Relaxed structures from a DFT study of gaseous LuO; name: lutetium monoxide

They can include metastable forms and fragments. An ion may have rearranged or come apart. Learned potentials proposed many of the starting structures.

The neutral form of LuO (1 Lu and 1 O atoms, doublet), relaxed in ωB97X-D3(BJ):
2
pbc="F F F"
Lu 0.689 -0.231 -0.512
O -0.689 0.231 0.512

The cation of LuO (1 Lu and 1 O atoms, charge +1, singlet), relaxed in ωB97X-D3(BJ):
2
pbc="F F F"
Lu 0.671 -0.247 -0.486
O -0.671 0.247 0.486

The anion of LuO (1 Lu and 1 O atoms, charge -1, singlet), relaxed in ωB97X-D3(BJ):
2
pbc="F F F"
Lu 0.709 -0.261 -0.513
O -0.709 0.261 0.513
